Relaxed surfaces of Li3GaGe2 (Cmcm)

Miller indices refer to the conventional cell with roughly a = 3.2 Å, b = 10.3 Å, c = 12.2 Å. A slab's termination, or an adsorbate's site, needn't be the most stable one. Unless it was free, the lattice is the bulk crystal's, which may come from another functional.

A (010) slab (6 Ga, 12 Ge and 18 Li atoms), relaxed in r2SCAN+rVV10:
36
Lattice="3.1136 0 0 0 12.2608 0 0 0 27.6811" pbc="T T F"
Li 0 3.065 7.129
Li 0 7.101 7.085
Li 0 11.29 7.085
Ga 1.557 9.196 7.804
Ge 1.557 1.037 7.925
Ge 1.557 5.093 7.925
Ge 1.557 7.165 9.429
Ge 1.557 11.226 9.429
Ga 1.557 3.065 9.524
Li 0 9.196 10.338
Li 0 0.994 10.374
Li 0 5.136 10.374
Li 1.557 3.065 12.198
Li 1.557 7.128 12.151
Li 1.557 11.264 12.151
Ga 0 9.196 13.026
Ge 0 1.03 13.095
Ge 0 5.1 13.095
Ge 0 7.16 14.586
Ge 0 11.231 14.586
Ga 0 3.065 14.655
Li 1.557 0.997 15.53
Li 1.557 5.133 15.53
Li 1.557 9.196 15.483
Li 0 3.065 17.343
Li 0 7.124 17.307
Li 0 11.267 17.307
Ga 1.557 9.196 18.157
Ge 1.557 1.034 18.252
Ge 1.557 5.096 18.252
Ge 1.557 7.168 19.756
Ge 1.557 11.223 19.756
Ga 1.557 3.065 19.877
Li 0 0.971 20.596
Li 0 5.16 20.596
Li 0 9.196 20.552

A (100) slab (14 Ga, 28 Ge and 42 Li atoms), relaxed in r2SCAN+rVV10:
84
Lattice="10.2615 0 0 0 12.2608 0 0 0 23.4007" pbc="T T F"
Ge 5.886 1.013 7.179
Li 8.567 0.994 7.171
Li 1.661 3.065 7.212
Ga 4.433 3.065 7.177
Ge 5.886 5.118 7.179
Li 8.567 5.136 7.171
Li 1.695 7.124 7.171
Ge 4.376 7.143 7.179
Ga 5.828 9.196 7.177
Li 8.6 9.196 7.212
Ge 4.376 11.248 7.179
Li 1.695 11.267 7.171
Li 6.911 3.065 8.432
Li 3.35 9.196 8.432
Li 3.382 1.09 8.562
Li 3.382 5.041 8.562
Li 6.879 7.22 8.562
Li 6.879 11.171 8.562
Ge 0.721 1.027 8.704
Ga 9.486 3.065 8.658
Ge 0.721 5.103 8.704
Ge 9.541 7.158 8.704
Ga 0.775 9.196 8.658
Ge 9.541 11.233 8.704
Ge 5.834 1.087 9.819
Ge 5.834 5.044 9.819
Ge 4.428 7.217 9.819
Ge 4.428 11.174 9.819
Li 8.539 1.045 10.188
Li 1.648 3.065 10.229
Li 8.539 5.085 10.188
Li 1.722 7.176 10.188
Li 8.614 9.196 10.229
Li 1.722 11.216 10.188
Ga 4.322 3.065 10.384
Ga 5.939 9.196 10.384
Li 3.603 0.745 11.7
Ge 0.835 0.982 11.7
Li 6.749 3.065 11.7
Ga 9.499 3.065 11.7
Ge 0.835 5.148 11.7
Li 3.603 5.386 11.7
Li 6.658 6.875 11.7
Ge 9.427 7.112 11.7
Ga 0.763 9.196 11.7
Li 3.512 9.196 11.7
Ge 9.427 11.279 11.7
Li 6.658 11.516 11.7
Ga 4.322 3.065 13.016
Ga 5.939 9.196 13.016
Li 8.539 1.045 13.213
Li 1.648 3.065 13.172
Li 8.539 5.085 13.213
Li 1.722 7.176 13.213
Li 8.614 9.196 13.172
Li 1.722 11.216 13.213
Ge 5.834 1.087 13.582
Ge 5.834 5.044 13.582
Ge 4.428 7.217 13.582
Ge 4.428 11.174 13.582
Ge 0.721 1.027 14.697
Ga 9.486 3.065 14.743
Ge 0.721 5.103 14.697
Ge 9.541 7.158 14.697
Ga 0.775 9.196 14.743
Ge 9.541 11.233 14.697
Li 3.382 1.09 14.838
Li 3.382 5.041 14.838
Li 6.879 7.22 14.838
Li 6.879 11.171 14.838
Li 6.911 3.065 14.969
Li 3.35 9.196 14.969
Ge 5.886 1.013 16.222
Li 8.567 0.994 16.229
Li 1.661 3.065 16.189
Ga 4.433 3.065 16.224
Ge 5.886 5.118 16.222
Li 8.567 5.136 16.229
Li 1.695 7.124 16.229
Ge 4.376 7.143 16.222
Ga 5.828 9.196 16.224
Li 8.6 9.196 16.189
Ge 4.376 11.248 16.222
Li 1.695 11.267 16.229

A (110) slab (8 Ga, 16 Ge and 24 Li atoms), relaxed in r2SCAN+rVV10 with the first 18 atoms held:
48
Lattice="5.3617 0 0 0 12.2608 0 0 0 25.0208" pbc="T T F"
Ga 3.239 3.065 10.788
Ge 3.304 7.159 10.808
Ge 3.304 11.232 10.808
Ge 4.707 1.029 11.234
Ge 4.707 5.102 11.234
Ga 4.772 9.196 11.253
Li 1.946 0.995 12.023
Li 1.946 5.136 12.023
Li 1.977 9.196 12.032
Li 5.131 3.065 12.989
Li 5.161 7.125 12.998
Li 5.161 11.266 12.998
Ga 2.335 3.065 13.768
Ge 2.4 7.159 13.787
Ge 2.4 11.232 13.787
Ge 3.803 1.029 14.213
Ge 3.803 5.102 14.213
Ga 3.868 9.196 14.233
Li 1.614 3.065 7.143
Li 1.71 7.13 7.065
Li 1.71 11.261 7.065
Ge 4.347 7.167 7.734
Ge 4.347 11.224 7.734
Ga 4.224 3.065 8.007
Ge 0.275 1.007 8.138
Ge 0.275 5.123 8.138
Ga 0.345 9.196 8.248
Li 2.934 0.936 8.971
Li 2.934 5.195 8.971
Li 2.985 9.196 8.965
Li 0.695 7.106 10.014
Li 0.695 11.285 10.014
Li 0.702 3.065 10.072
Li 1.044 9.196 14.948
Li 1.05 0.976 15.006
Li 1.05 5.154 15.006
Li 4.174 7.066 16.05
Li 4.174 11.325 16.05
Li 4.123 3.065 16.056
Ga 1.4 3.065 16.773
Ge 1.471 7.138 16.882
Ge 1.471 11.254 16.882
Ga 2.883 9.196 17.014
Ge 2.76 1.036 17.287
Ge 2.76 5.094 17.287
Li 0.131 9.196 17.878
Li 0.036 1 17.956
Li 0.036 5.131 17.956

A (112) slab (8 Ga, 16 Ge and 24 Li atoms), relaxed in r2SCAN+rVV10 with the first 20 atoms held:
48
Lattice="5.3617 0 0 1.8081 13.6322 0 0 0 24.8149" pbc="T T F"
Ga 3.239 0.905 10.41
Li 1.607 9.92 10.623
Li 3.754 12.135 10.615
Ga 5.676 7.518 10.828
Ge 4.208 9.544 11.318
Li 0.703 4.893 11.493
Li 2.881 7.177 11.529
Ge 4.707 2.542 11.701
Ge 3.304 4.578 12.217
Li 1.946 2.228 12.425
Li 6.939 13.575 12.389
Ge 5.611 11.208 12.6
Ga 4.144 13.235 13.09
Li 6.065 8.617 13.303
Li 2.85 10.833 13.295
Ga 4.772 6.215 13.508
Ge 3.304 8.242 13.998
Li 5.161 3.59 14.172
Li 1.977 5.875 14.208
Ge 3.803 1.24 14.381
Li 1.66 2.234 7.366
Ge 2.011 13.626 7.536
Li 4.677 13.13 7.701
Li 2.277 11.011 7.832
Li 3.641 8.315 7.881
Ga 4.268 2.021 8.023
Li 1.952 6.008 8.318
Ga 6.385 8.434 8.396
Ge 5.724 3.972 8.884
Ge 4.894 10.468 8.898
Ge 4.589 6.184 8.969
Li 3.05 3.735 9.663
Ge 6.464 12.517 9.676
Li 0.746 1.319 9.882
Li 1.011 0.989 14.884
Ge 2.47 3.323 14.92
Ge 4.805 10.11 15.006
Li 6.069 12.362 15.107
Ga 3.312 12.047 15.677
Ga 3.971 5.263 15.947
Li 2.043 9.717 16.052
Li 5.218 7.687 16.193
Ge 2.547 7.225 16.365
Ge 2.833 0.268 16.785
Li 1.221 4.9 16.88
Li 4.205 2.669 16.989
Ge 1.5 2.29 17.184
Li 1.914 13.602 17.468
